Relaxed structures from a DFT study of the gas-phase reaction HfCp2Cl2 + B(OH)(OSiH3)2 → Hf(OB(OSiH3)2)Cp2Cl + HCl; second reactant: a molecular model of boron's hydroxyl, surface modeled: silica

They can include metastable forms and fragments. Learned potentials proposed many of the starting structures.

The reactants' complex (1 B, 10 C, 2 Cl, 17 H, 1 Hf, 3 O and 2 Si atoms, singlet), relaxed in ωB97X-D3(BJ):
36
pbc="F F F"
Hf -1.397 1.345 0.786
C -2.826 1.497 -1.23
H -3.768 0.949 -1.252
C -2.655 2.838 -0.802
H -3.432 3.477 -0.387
C -1.29 3.171 -0.932
H -0.828 4.112 -0.635
C -0.612 2.046 -1.48
H 0.455 1.972 -1.686
C -1.56 1.019 -1.675
H -1.351 0.033 -2.088
C -2.552 -0.565 1.912
H -3.568 -0.397 2.267
C -1.364 -0.324 2.654
H -1.314 0.067 3.669
C -0.262 -0.642 1.829
H 0.789 -0.546 2.098
C -0.758 -1.042 0.563
H -0.161 -1.346 -0.296
C -2.181 -1.01 0.624
H -2.863 -1.283 -0.18
Cl -2.796 2.588 2.296
Cl 0.725 2.319 1.48
O 2.157 0.421 -0.651
H 2.028 1.024 0.101
B 2.643 -0.811 -0.32
O 3.012 -1.124 0.959
Si 3.546 -2.598 1.505
H 3.781 -2.444 2.959
H 2.51 -3.636 1.27
H 4.807 -2.981 0.824
O 2.728 -1.763 -1.307
Si 2.209 -1.61 -2.873
H 2.939 -0.528 -3.575
H 2.46 -2.91 -3.536
H 0.751 -1.319 -2.893
